Relaxed structures from a DFT study of an O vacancy in amorphous In-Ga oxide (In:Ga = 2:1)

They can include metastable forms and reference structures, such as a clean host or a free molecule. Learned potentials proposed many of the starting structures, and made any amorphous part.

A periodic cell (Ga24In48O107, charge +2), relaxed in r2SCAN:
179
Lattice="13.2072 0 0 0 13.2072 0 0 0 13.2072" pbc="T T T"
In 2.713 8.171 0.024
O 4.348 11.816 0.101
Ga 1.559 0.219 0.246
O 13.028 0.95 0.188
Ga 12.578 7.511 0.193
O 4.754 7.685 0.233
O 0.636 8.902 0.331
O 9.703 11.366 0.302
In 5.395 5.706 0.373
O 12.701 3.808 0.514
In 1.605 5.05 0.572
O 3.821 4.179 0.668
In 11.231 12.761 0.674
Ga 11.111 4.704 0.907
O 1.643 11.654 0.925
O 9.986 1.15 0.964
O 6.6 9.694 0.978
In 6.965 2.829 1.246
In 7.829 11.339 1.163
O 12.002 6.272 1.499
Ga 3.377 11.196 1.494
O 6.758 4.818 1.638
O 2.234 6.8 1.571
O 5.218 1.666 1.725
In 13.147 10.506 1.717
O 8.949 7.321 1.774
In 0.024 2.276 1.91
O 3.397 9.386 1.881
O 1.909 1.128 1.95
In 3.444 2.853 2.29
O 1.489 3.847 2.337
O 10.31 3.907 2.345
In 5.402 8.832 2.329
O 12.116 12.131 2.443
O 7.161 12.568 2.702
O 8.903 10.393 2.824
In 9.669 1.689 2.932
Ga 9.514 8.727 2.855
In 7.744 6.119 2.954
O 5.797 6.961 3.03
O 7.681 2.276 3.146
O 11.354 8.614 3.117
O 3.814 12.073 3.081
Ga 11.964 6.86 3.211
O 11.826 1.746 3.337
Ga 2.477 0.119 3.421
In 2.208 8.227 3.416
O 0.82 9.76 3.353
In 5.886 0.76 3.52
O 3.718 4.21 3.947
O 0.426 6.866 3.902
O 3.645 1.434 4.006
In 1.695 5.19 4.049
O 6.207 9.826 4.052
In 11.273 3.822 4.251
O 10.804 5.914 4.33
In 8.187 11.698 4.291
O 9.675 0.021 4.38
O 8.667 7.866 4.399
In 12.025 12.94 4.353
O 1.04 12.991 4.499
In 4.968 5.915 4.63
O 0.056 3.862 4.686
O 3.059 6.766 4.682
O 7.162 5.237 4.813
In 12.596 9.44 4.789
O 3.317 9.618 4.83
In 4.76 11.131 4.974
O 5.909 2.147 5.148
O 9.748 2.764 5.131
O 11.451 11.06 5.202
In 7.709 3.205 5.262
Ga 7.222 8.856 5.269
O 6.356 12.676 5.276
Ga 10.022 7.095 5.517
In 3.958 2.86 5.627
O 8.307 10.268 5.925
O 0.932 8.584 5.976
O 11.373 8.215 6.052
O 11.909 0.626 6.248
O 6.334 7.523 6.183
O 3.66 12.56 6.216
In 1.848 0.288 6.316
In 9.81 0.807 6.387
O 2.041 2.365 6.397
Ga 0.663 3.562 6.386
O 1.316 5.313 6.449
Ga 2.585 9.208 6.416
O 4.511 4.84 6.463
Ga 6.152 0.861 6.63
Ga 7.342 5.99 6.801
O 7.896 1.53 6.913
In 13.174 7.066 6.916
O 5.476 10.348 6.913
In 10.412 10.38 6.872
O 9.071 6.579 6.965
O 7.478 4.117 7.237
In 2.985 6.093 7.386
O 4.837 2.071 7.492
O 11.706 5.817 7.547
O 3.605 8.076 7.552
O 9.362 12.142 7.581
O 12.678 3.074 7.664
In 7.358 11.26 7.735
O 2.126 10.469 7.755
O 12.316 10.312 7.882
In 4.069 11.563 8.019
O 5.974 12.853 8.109
O 0.972 13.05 8.116
In 12.401 1.081 8.231
In 5.432 4.113 8.293
In 5.574 8.472 8.268
O 10.245 1.561 8.428
Ga 0.528 11.279 8.45
O 6.404 6.147 8.45
O 10.126 9.021 8.475
O 1.344 7.21 8.58
In 8.525 2.836 8.685
Ga 11.864 4.359 8.657
In 10.241 6.874 8.736
O 7.353 9.393 8.662
O 3.774 5.248 9.091
O 10.126 4.479 9.286
In 5.04 1.113 9.444
O 4.221 9.991 9.445
O 6.476 2.708 9.537
In 2.424 8.932 9.533
Ga 11.834 9.419 9.477
O 11.937 12.662 9.495
O 3.397 12.732 9.676
In 9.816 13.02 9.693
O 12.021 7.613 9.828
O 0.557 10.056 9.998
O 12.908 4.659 10.114
In 8.793 9.473 10.119
O 8.281 11.692 10.063
O 3.639 2.46 10.316
O 0.161 1.682 10.366
In 7.117 6.218 10.436
In 0.526 6.52 10.409
O 8.992 7.158 10.381
O 5.438 7.62 10.414
Ga 4.069 6.333 10.545
In 2.185 0.992 10.571
O 8.57 1.489 10.686
O 8.017 4.341 10.748
O 10.756 10.283 10.713
O 2.549 7.274 11.042
O 5.579 13.11 11.046
Ga 12.514 0.168 11.145
Ga 9.829 4.399 11.176
In 4.237 11.252 11.211
Ga 7.179 2.722 11.344
O 6.177 10.493 11.368
Ga 7.115 12.104 11.405
O 4.822 5.045 11.612
O 0.973 12.635 11.563
O 10.775 0.188 11.748
O 10.88 2.982 11.689
In 13.042 3.308 11.696
O 2.75 9.842 11.83
Ga 3.804 3.408 11.983
In 0.827 10.584 12.035
O 1.89 3.814 12.094
O 8.585 9.216 12.19
Ga 9.684 1.67 12.366
O 5.633 2.555 12.407
In 6.337 8.714 12.352
O 0.341 6.295 12.46
O 7.141 6.707 12.528
Ga 10.525 10.087 12.528
O 2.988 1.04 12.592
O 10.22 5.446 12.653
In 9.185 7.272 12.824
O 8.28 2.81 12.909
O 12.241 11.007 13.025
In 5.136 0.537 13.075
O 11.014 8.367 13.061
O 7.217 12.887 13.056

A periodic cell (Ga24In48O107, charge +2), relaxed in HSE06:
179
Lattice="13.2072 0 0 0 13.2072 0 0 0 13.2072" pbc="T T T"
In 2.725 8.187 0.001
O 4.341 11.83 0.097
O 13.025 0.94 0.232
Ga 12.59 7.524 0.19
O 4.759 7.686 0.204
Ga 1.549 0.221 0.267
In 5.384 5.713 0.345
O 0.64 8.918 0.319
O 9.706 11.338 0.331
O 12.73 3.818 0.501
In 1.612 5.054 0.567
O 3.828 4.169 0.675
In 11.222 12.747 0.69
Ga 11.134 4.709 0.885
O 1.653 11.667 0.949
O 9.974 1.125 0.991
O 6.607 9.688 0.995
In 6.951 2.854 1.25
In 7.828 11.341 1.176
O 12.001 6.285 1.483
O 2.239 6.815 1.517
Ga 3.387 11.2 1.494
O 6.735 4.843 1.626
O 5.225 1.672 1.717
In 13.179 10.527 1.715
O 8.918 7.331 1.79
In 0.018 2.286 1.907
O 3.417 9.387 1.875
O 1.911 1.147 1.963
In 3.435 2.848 2.283
O 1.483 3.858 2.336
O 10.373 3.889 2.326
In 5.408 8.853 2.353
O 12.109 12.111 2.453
O 7.146 12.565 2.708
O 8.875 10.387 2.844
In 9.674 1.695 2.939
Ga 9.498 8.728 2.877
In 7.698 6.145 2.953
O 7.687 2.292 3.129
O 5.775 6.987 3.062
O 3.796 12.064 3.089
Ga 11.959 6.846 3.203
O 11.324 8.585 3.155
O 11.838 1.738 3.336
O 0.789 9.705 3.339
Ga 2.478 0.125 3.423
In 2.203 8.206 3.376
In 5.891 0.772 3.512
O 3.698 4.183 3.95
O 0.431 6.843 3.86
O 3.66 1.429 3.998
In 1.674 5.174 4.057
O 6.195 9.825 4.08
In 11.28 3.814 4.242
O 10.809 5.896 4.324
In 8.17 11.71 4.29
O 9.663 0.018 4.377
O 8.667 7.871 4.42
In 12.025 12.931 4.351
O 1.044 13.004 4.505
In 4.932 5.867 4.594
O 3.049 6.746 4.621
O 0.046 3.866 4.722
O 7.132 5.249 4.798
In 12.59 9.407 4.796
O 3.316 9.603 4.818
In 4.743 11.128 4.985
O 5.912 2.156 5.135
O 9.735 2.769 5.091
In 7.704 3.217 5.24
O 11.482 11.046 5.221
Ga 7.236 8.874 5.289
O 6.328 12.687 5.265
Ga 10.037 7.086 5.507
In 3.961 2.847 5.623
O 8.306 10.301 5.926
O 0.926 8.56 5.987
O 11.402 8.172 6.061
O 11.87 0.627 6.23
O 3.639 12.541 6.232
In 1.85 0.287 6.316
O 6.39 7.568 6.261
In 9.786 0.812 6.371
O 2.047 2.355 6.386
Ga 0.672 3.556 6.41
O 4.505 4.837 6.448
Ga 2.593 9.167 6.396
O 1.331 5.305 6.466
Ga 6.155 0.866 6.622
Ga 7.357 5.998 6.807
O 7.89 1.536 6.89
In 13.182 7.048 6.939
O 5.469 10.365 6.925
In 10.413 10.435 6.883
O 9.098 6.554 6.955
O 7.5 4.113 7.201
In 2.994 6.071 7.409
O 4.848 2.078 7.487
O 3.62 8.05 7.538
O 11.72 5.801 7.577
O 9.339 12.161 7.585
O 12.707 3.055 7.703
O 2.149 10.435 7.734
In 7.353 11.274 7.734
O 12.303 10.35 7.897
In 4.069 11.565 8.028
O 5.971 12.862 8.103
O 0.929 13.017 8.077
In 12.371 1.057 8.201
In 5.457 4.109 8.269
In 5.58 8.497 8.261
O 10.217 1.576 8.396
Ga 0.576 11.236 8.41
O 6.43 6.085 8.458
O 10.126 9.05 8.455
O 1.36 7.196 8.585
In 8.527 2.853 8.661
Ga 11.857 4.34 8.675
In 10.259 6.903 8.708
O 7.338 9.44 8.692
O 3.799 5.225 9.086
O 10.12 4.436 9.299
In 5.045 1.12 9.444
O 4.203 9.994 9.449
O 6.496 2.708 9.524
In 2.433 8.918 9.524
Ga 11.834 9.434 9.468
O 11.872 12.732 9.515
O 3.388 12.733 9.676
In 9.781 13.077 9.709
O 12.042 7.629 9.778
O 0.581 10.055 9.981
O 12.895 4.673 10.127
In 8.808 9.48 10.113
O 8.299 11.707 10.095
O 3.64 2.434 10.333
O 9.006 7.171 10.333
O 0.185 1.686 10.403
In 7.147 6.236 10.42
In 0.521 6.528 10.404
O 5.455 7.606 10.37
Ga 4.086 6.332 10.524
In 2.19 0.979 10.606
O 8.598 1.519 10.693
O 10.766 10.256 10.726
O 8.01 4.358 10.779
O 2.567 7.284 11.015
O 5.574 13.103 11.038
Ga 12.499 0.192 11.153
Ga 9.823 4.389 11.184
In 4.227 11.25 11.216
Ga 7.189 2.729 11.342
O 6.152 10.482 11.384
Ga 7.097 12.082 11.409
O 4.801 5.053 11.619
O 0.946 12.633 11.577
O 10.888 3 11.74
In 13.062 3.323 11.691
O 10.777 0.2 11.792
O 2.737 9.861 11.842
Ga 3.807 3.414 11.98
In 0.813 10.588 12.019
O 1.901 3.827 12.099
O 8.586 9.198 12.172
Ga 9.696 1.681 12.401
O 5.634 2.548 12.391
O 0.352 6.32 12.445
In 6.353 8.718 12.368
O 7.149 6.722 12.507
Ga 10.531 10.08 12.538
O 2.977 1.024 12.608
O 10.206 5.452 12.654
In 9.185 7.274 12.845
O 8.263 2.787 12.924
O 12.245 11.002 13.037
In 5.14 0.539 13.067
O 11.013 8.361 13.063
O 7.195 12.854 13.057

A periodic cell (Ga24In48O107, charge +2), relaxed in r2SCAN:
179
Lattice="13.2072 0 0 0 13.2072 0 0 0 13.2072" pbc="T T T"
O 4.497 11.866 0.138
Ga 12.65 7.528 0.25
O 4.822 7.716 0.256
O 0.702 8.901 0.334
O 9.758 11.357 0.34
Ga 1.53 0.344 0.409
O 12.933 3.714 0.436
In 5.455 5.703 0.412
In 1.683 5.092 0.507
O 3.822 4.261 0.666
Ga 11.374 4.647 0.847
In 11.276 12.753 0.829
O 10.06 1.2 0.986
O 6.678 9.77 0.969
In 7.864 11.467 1.187
In 7.118 2.781 1.388
O 1.76 11.922 1.4
O 12.108 6.268 1.517
O 2.235 6.888 1.541
Ga 3.526 11.285 1.517
O 6.861 4.803 1.626
O 5.275 1.733 1.706
In 0.122 10.508 1.685
O 8.834 7.388 1.791
O 1.794 1.405 1.938
O 3.5 9.482 1.898
In 3.478 2.983 2.3
In 5.515 8.795 2.261
O 1.532 4.125 2.417
In 13.153 2.759 2.482
O 11.151 3.829 2.517
O 11.969 11.73 2.524
O 7.206 12.768 2.696
Ga 9.307 8.828 2.863
O 8.82 10.526 2.879
O 11.992 1.194 3.007
In 10.02 1.899 3.023
In 7.766 6.09 3.044
O 5.753 6.899 2.976
O 3.935 12.2 3.113
O 8.108 2.65 3.174
Ga 11.565 6.726 3.174
O 0.594 9.236 3.199
Ga 2.381 0.147 3.262
O 11.086 8.494 3.258
In 2.409 8.35 3.357
In 5.597 0.582 3.487
O 3.558 1.462 3.922
O 3.743 4.229 3.989
O 10.096 5.936 4.14
O 6.016 9.803 4.058
In 1.556 5.283 4.162
In 8.173 11.864 4.341
In 12.046 12.776 4.349
O 9.747 0.073 4.419
O 12.829 6.203 4.392
O 8.404 8.028 4.396
O 1.071 12.838 4.411
In 4.908 5.925 4.614
O 2.961 6.809 4.603
O 0.023 3.457 4.67
In 12.469 9.262 4.755
O 7.058 5.234 4.865
O 3.054 9.741 4.922
O 5.962 2.09 4.997
In 11.355 4.388 4.966
In 4.657 11.096 5.024
O 9.945 2.878 5.227
In 7.789 3.188 5.237
O 11.555 10.974 5.341
O 6.276 12.63 5.256
Ga 9.782 7.282 5.428
Ga 7.041 8.991 5.373
In 4.03 2.841 5.587
O 8.227 10.362 5.947
O 0.786 8.414 5.982
O 11.224 8.159 6.107
In 1.786 0.197 6.243
O 12.031 0.581 6.235
O 6.216 7.552 6.223
O 1.378 5.146 6.343
O 3.6 12.474 6.268
In 9.922 0.884 6.37
O 2.165 2.235 6.372
Ga 0.775 3.383 6.362
O 4.499 4.87 6.472
Ga 2.334 9.214 6.5
Ga 6.205 0.846 6.567
Ga 7.218 5.968 6.748
O 7.941 1.526 6.83
O 8.942 6.588 6.879
O 5.467 10.285 6.92
O 11.624 5.319 6.984
In 12.964 6.931 6.97
In 10.491 10.468 7.017
O 7.481 4.096 7.213
O 4.928 2.071 7.419
In 2.935 6.039 7.411
O 3.504 8.086 7.545
O 9.383 12.209 7.594
O 12.906 3.05 7.788
In 7.376 11.253 7.778
O 1.961 10.433 7.947
In 4.027 11.466 8.039
O 12.402 10.32 8.125
O 6 12.843 8.063
O 1.035 13.181 8.129
In 12.418 1.12 8.236
In 5.426 4.113 8.279
In 5.542 8.453 8.292
O 10.285 1.695 8.364
O 6.421 6.115 8.47
O 1.337 6.974 8.504
O 10.076 9.015 8.47
Ga 11.861 4.341 8.569
In 9.981 6.784 8.626
In 8.499 2.852 8.658
O 7.335 9.382 8.703
Ga 0.396 11.543 8.741
O 3.793 5.234 9.117
O 11.969 7.247 9.066
O 10.142 4.573 9.261
In 5.061 1.09 9.389
In 2.391 8.813 9.449
Ga 11.837 9.128 9.432
O 11.831 12.701 9.39
O 6.444 2.741 9.533
O 4.173 9.923 9.494
O 3.48 12.679 9.652
In 9.754 13.13 9.651
O 12.839 4.695 10.082
In 8.82 9.468 10.144
O 8.324 11.668 10.063
O 3.584 2.367 10.237
O 0.393 8.919 10.332
In 2.137 0.845 10.422
O 0.163 1.555 10.42
In 0.477 6.588 10.384
O 8.993 7.137 10.407
O 5.479 7.618 10.419
In 7.109 6.183 10.478
O 8.566 1.563 10.56
Ga 4.104 6.343 10.55
O 0.764 11.997 10.609
O 8.061 4.332 10.79
O 10.88 10.009 10.763
O 5.62 13.116 11.017
O 2.609 7.288 11.06
Ga 12.469 0 11.164
Ga 9.885 4.397 11.177
In 4.22 11.264 11.235
Ga 7.166 2.717 11.329
O 6.165 10.493 11.357
Ga 7.128 12.081 11.385
In 13.137 3.283 11.598
O 4.909 5.067 11.599
O 10.664 0.136 11.667
O 10.916 2.974 11.7
Ga 3.846 3.449 11.81
In 0.66 10.307 11.853
O 1.992 3.883 11.989
O 2.718 10.004 12.011
O 8.626 9.193 12.21
O 5.54 2.555 12.296
O 2.848 0.733 12.438
Ga 9.729 1.632 12.382
O 0.307 6.296 12.425
In 6.413 8.735 12.358
O 7.173 6.709 12.553
Ga 10.574 10.06 12.583
O 10.253 5.377 12.74
O 8.218 2.655 12.895
In 9.217 7.238 12.882
O 13.038 0.436 12.968
In 5.197 0.591 13.024
O 12.3 10.984 13.022
O 7.279 12.923 13.002
O 11.049 8.327 13.131
In 2.788 8.222 13.196

A periodic cell (Ga24In48O107, charge +2), relaxed in HSE06:
179
Lattice="13.2072 0 0 0 13.2072 0 0 0 13.2072" pbc="T T T"
O 4.472 11.885 0.139
Ga 12.651 7.53 0.24
O 4.822 7.715 0.246
O 0.692 8.906 0.337
O 9.746 11.326 0.345
Ga 1.519 0.335 0.423
O 12.946 3.727 0.421
In 5.44 5.706 0.383
In 1.687 5.088 0.503
O 3.827 4.244 0.674
Ga 11.385 4.657 0.828
In 11.255 12.724 0.792
O 10.099 1.199 1.018
O 6.679 9.752 0.984
In 7.858 11.448 1.198
In 7.111 2.808 1.39
O 1.756 11.916 1.411
O 12.109 6.274 1.508
O 2.23 6.888 1.486
Ga 3.52 11.284 1.52
O 6.835 4.825 1.613
O 5.293 1.731 1.7
In 0.114 10.512 1.684
O 8.821 7.385 1.81
O 1.782 1.399 1.945
O 3.511 9.479 1.907
In 3.467 2.966 2.29
In 5.512 8.805 2.28
O 1.527 4.122 2.418
In 13.14 2.776 2.486
O 11.162 3.832 2.489
O 11.991 11.776 2.5
O 7.177 12.736 2.7
Ga 9.316 8.819 2.884
O 8.804 10.509 2.89
In 10.027 1.91 3.034
In 7.732 6.104 3.039
O 5.748 6.924 3.011
O 11.995 1.246 3.099
O 3.921 12.192 3.118
O 8.118 2.67 3.155
Ga 11.579 6.711 3.173
O 0.596 9.265 3.212
Ga 2.372 0.14 3.264
In 2.397 8.363 3.347
O 11.091 8.477 3.267
In 5.585 0.573 3.479
O 3.563 1.452 3.906
O 3.743 4.196 3.977
O 10.127 5.922 4.149
O 6.004 9.785 4.084
In 1.538 5.273 4.162
In 8.159 11.867 4.334
In 12.039 12.771 4.346
O 9.723 0.068 4.417
O 12.856 6.218 4.378
O 8.43 8.026 4.421
O 1.07 12.851 4.426
O 2.954 6.789 4.526
In 4.88 5.879 4.575
O 0.02 3.487 4.691
In 12.47 9.239 4.768
O 7.046 5.253 4.858
O 3.069 9.721 4.928
O 5.958 2.091 4.981
In 11.351 4.378 4.985
In 4.657 11.087 5.043
O 9.93 2.885 5.211
In 7.779 3.19 5.214
O 6.247 12.637 5.247
O 11.559 10.954 5.336
Ga 9.807 7.259 5.434
Ga 7.069 8.996 5.378
In 4.03 2.833 5.576
O 8.199 10.403 5.943
O 0.79 8.418 6.001
O 11.26 8.109 6.105
In 1.803 0.203 6.24
O 11.976 0.545 6.233
O 2.164 2.236 6.344
O 1.408 5.141 6.343
O 6.286 7.6 6.31
O 3.583 12.447 6.285
In 9.896 0.889 6.354
Ga 0.778 3.391 6.379
O 4.497 4.878 6.45
Ga 2.348 9.201 6.5
Ga 6.193 0.849 6.556
O 7.926 1.519 6.805
Ga 7.237 5.971 6.754
O 8.978 6.548 6.882
O 11.673 5.287 6.982
In 12.977 6.919 6.966
O 5.441 10.312 6.952
In 10.523 10.544 7.046
O 7.498 4.08 7.175
O 4.925 2.076 7.408
In 2.944 6.028 7.425
O 3.509 8.074 7.551
O 9.367 12.225 7.611
O 12.913 3.017 7.799
In 7.374 11.274 7.775
O 1.971 10.416 7.953
In 4.026 11.48 8.062
O 5.998 12.858 8.064
O 1.002 13.167 8.092
In 12.39 1.089 8.204
O 12.4 10.372 8.151
O 10.268 1.715 8.328
In 5.439 4.109 8.251
In 5.548 8.495 8.291
O 10.088 9.047 8.441
O 6.449 6.041 8.475
O 1.34 6.961 8.502
In 8.482 2.835 8.621
Ga 11.867 4.319 8.572
In 9.999 6.799 8.621
O 7.325 9.435 8.728
Ga 0.474 11.517 8.735
O 3.807 5.215 9.103
O 11.976 7.265 9.053
O 10.159 4.591 9.272
In 5.067 1.099 9.397
In 2.398 8.795 9.443
Ga 11.843 9.141 9.42
O 11.78 12.762 9.426
O 6.444 2.752 9.518
O 4.148 9.933 9.509
O 3.466 12.688 9.666
In 9.731 13.171 9.675
O 12.863 4.695 10.067
In 8.834 9.472 10.13
O 8.339 11.68 10.096
O 3.592 2.356 10.25
O 0.406 8.929 10.317
In 0.471 6.596 10.371
O 8.984 7.163 10.363
O 5.487 7.602 10.367
In 2.15 0.858 10.465
O 0.192 1.56 10.454
O 8.578 1.611 10.516
In 7.129 6.196 10.458
Ga 4.115 6.337 10.524
O 0.742 11.982 10.594
O 8.057 4.352 10.828
O 10.877 9.971 10.767
O 2.627 7.294 11.037
O 5.616 13.107 11.013
Ga 12.463 0.021 11.16
Ga 9.883 4.401 11.171
Ga 7.18 2.725 11.317
In 4.204 11.261 11.25
O 6.133 10.479 11.381
Ga 7.111 12.052 11.388
In 13.159 3.305 11.588
O 4.885 5.073 11.605
O 10.655 0.164 11.705
O 10.925 3 11.726
Ga 3.853 3.447 11.815
In 0.649 10.303 11.849
O 2.002 3.888 11.996
O 2.701 10.017 12.04
O 8.621 9.172 12.193
O 5.549 2.544 12.279
Ga 9.765 1.663 12.431
O 0.303 6.309 12.401
In 6.421 8.734 12.373
O 2.834 0.739 12.46
O 7.17 6.72 12.532
Ga 10.564 10.034 12.583
O 10.242 5.385 12.737
O 8.205 2.605 12.902
In 9.204 7.235 12.903
O 13.036 0.387 12.97
In 5.225 0.585 13.023
O 12.288 10.95 13.021
O 7.258 12.879 13.008
O 11.034 8.31 13.14
In 2.788 8.223 13.178

A periodic cell (Ga24In48O107, charge +2), relaxed in r2SCAN:
179
Lattice="13.2072 0 0 0 13.2072 0 0 0 13.2072" pbc="T T T"
In 2.727 8.177 0.041
O 4.356 11.819 0.123
O 13.032 0.934 0.215
Ga 12.594 7.511 0.225
O 4.773 7.691 0.247
O 9.664 11.368 0.234
Ga 1.564 0.225 0.265
O 0.644 8.913 0.344
In 5.408 5.702 0.391
O 12.701 3.791 0.527
In 1.608 5.051 0.582
O 3.816 4.19 0.679
In 11.198 12.774 0.665
O 1.647 11.657 0.943
O 10.033 1.22 0.958
Ga 11.128 4.694 0.961
O 6.679 9.645 0.97
In 7.821 11.346 1.18
In 6.976 2.821 1.274
O 12.049 6.265 1.536
Ga 3.381 11.2 1.514
O 2.233 6.808 1.583
O 6.756 4.808 1.67
In 13.143 10.524 1.739
O 5.222 1.676 1.756
O 8.961 7.325 1.798
In 0.031 2.272 1.924
O 3.414 9.389 1.895
O 1.923 1.135 1.967
In 3.453 2.865 2.307
In 5.426 8.819 2.302
O 1.496 3.855 2.35
O 10.33 3.916 2.412
O 12.071 12.13 2.446
O 7.137 12.538 2.734
O 8.94 10.41 2.817
In 9.701 1.72 2.941
Ga 9.526 8.732 2.871
In 7.763 6.108 2.968
O 5.821 6.966 3.047
O 11.365 8.613 3.146
O 3.821 12.077 3.097
O 7.702 2.262 3.17
Ga 11.988 6.864 3.242
Ga 2.488 0.127 3.439
O 11.85 1.751 3.369
In 2.224 8.243 3.437
O 0.822 9.768 3.367
In 5.9 0.762 3.546
O 0.446 6.886 3.944
O 3.658 1.437 4.027
O 3.734 4.218 3.965
O 6.204 9.816 4.042
In 1.715 5.205 4.057
In 11.298 3.828 4.311
In 8.22 11.702 4.298
O 9.684 0.036 4.389
O 10.837 5.926 4.376
O 8.68 7.866 4.408
In 12.027 12.94 4.362
O 1.046 12.99 4.505
In 4.99 5.925 4.649
O 0.086 3.877 4.705
O 3.08 6.776 4.693
O 7.19 5.235 4.828
In 12.603 9.449 4.81
O 3.308 9.631 4.851
In 4.768 11.129 4.974
O 5.928 2.148 5.165
O 9.767 2.77 5.172
O 11.453 11.065 5.223
In 7.728 3.206 5.291
Ga 7.219 8.842 5.253
O 6.386 12.668 5.318
Ga 10.034 7.111 5.541
In 3.977 2.866 5.641
O 8.314 10.249 5.912
O 0.932 8.604 6.009
O 11.355 8.258 6.096
O 6.339 7.515 6.184
O 3.66 12.543 6.224
In 1.856 0.288 6.323
O 11.918 0.612 6.263
In 9.819 0.8 6.408
O 2.065 2.362 6.41
Ga 0.701 3.571 6.4
Ga 2.592 9.22 6.444
O 4.533 4.848 6.481
O 1.345 5.322 6.476
Ga 6.168 0.874 6.657
Ga 7.359 5.994 6.82
O 7.911 1.538 6.945
In 13.201 7.073 6.944
O 5.473 10.339 6.912
In 10.415 10.355 6.89
O 9.078 6.609 6.993
O 7.466 4.127 7.26
In 3.015 6.106 7.402
O 4.839 2.07 7.5
O 11.721 5.831 7.54
O 3.629 8.09 7.567
O 9.356 12.113 7.597
O 12.704 3.067 7.657
In 7.338 11.275 7.658
O 2.128 10.47 7.795
O 12.306 10.317 7.915
In 4.074 11.565 8.035
O 5.97 12.851 8.124
O 0.987 13.054 8.127
In 12.418 1.081 8.241
In 5.456 4.111 8.31
In 5.601 8.47 8.286
O 10.269 1.542 8.434
O 6.447 6.195 8.481
Ga 0.52 11.293 8.482
Ga 11.861 4.346 8.629
O 1.378 7.223 8.601
O 10.106 9.011 8.55
In 8.55 2.85 8.734
O 7.364 9.437 8.671
In 10.27 6.879 8.751
O 3.819 5.273 9.106
O 10.117 4.404 9.19
In 5.031 1.114 9.456
O 6.464 2.683 9.546
Ga 11.854 9.427 9.512
O 4.251 9.995 9.466
O 11.969 12.666 9.523
In 2.441 8.95 9.559
O 3.404 12.734 9.696
In 9.844 13.069 9.724
O 12.055 7.626 9.828
O 0.564 10.067 10.026
O 12.894 4.693 10.088
In 8.798 9.681 10.108
O 8.301 11.776 10.122
O 3.633 2.473 10.322
O 0.171 1.706 10.385
In 0.551 6.525 10.42
O 5.484 7.629 10.445
In 7.148 6.177 10.47
O 9.229 6.655 10.544
In 2.189 1.006 10.588
Ga 4.099 6.35 10.568
O 8.579 1.494 10.696
O 8.005 4.279 10.72
O 10.792 10.328 10.736
Ga 9.815 4.628 11.102
O 2.574 7.281 11.066
O 5.577 13.132 11.075
Ga 12.538 0.192 11.169
In 4.269 11.258 11.229
Ga 7.173 2.701 11.362
O 6.224 10.527 11.404
Ga 7.125 12.168 11.456
O 10.851 3.116 11.619
O 4.837 5.052 11.627
O 0.991 12.644 11.582
In 13.011 3.357 11.684
O 10.799 0.265 11.757
O 2.769 9.85 11.842
Ga 3.803 3.42 11.99
O 1.882 3.837 12.089
O 8.598 9.107 12.072
In 0.846 10.598 12.062
Ga 9.73 1.787 12.35
In 6.362 8.702 12.329
O 5.616 2.561 12.42
O 0.335 6.295 12.468
O 7.153 6.685 12.546
Ga 10.568 10.081 12.542
O 2.988 1.055 12.613
O 10.2 5.416 12.766
O 8.257 2.801 12.928
In 9.21 7.239 12.86
O 12.243 11.021 13.045
In 5.115 0.557 13.104
O 11.024 8.375 13.109
O 7.193 12.921 13.117
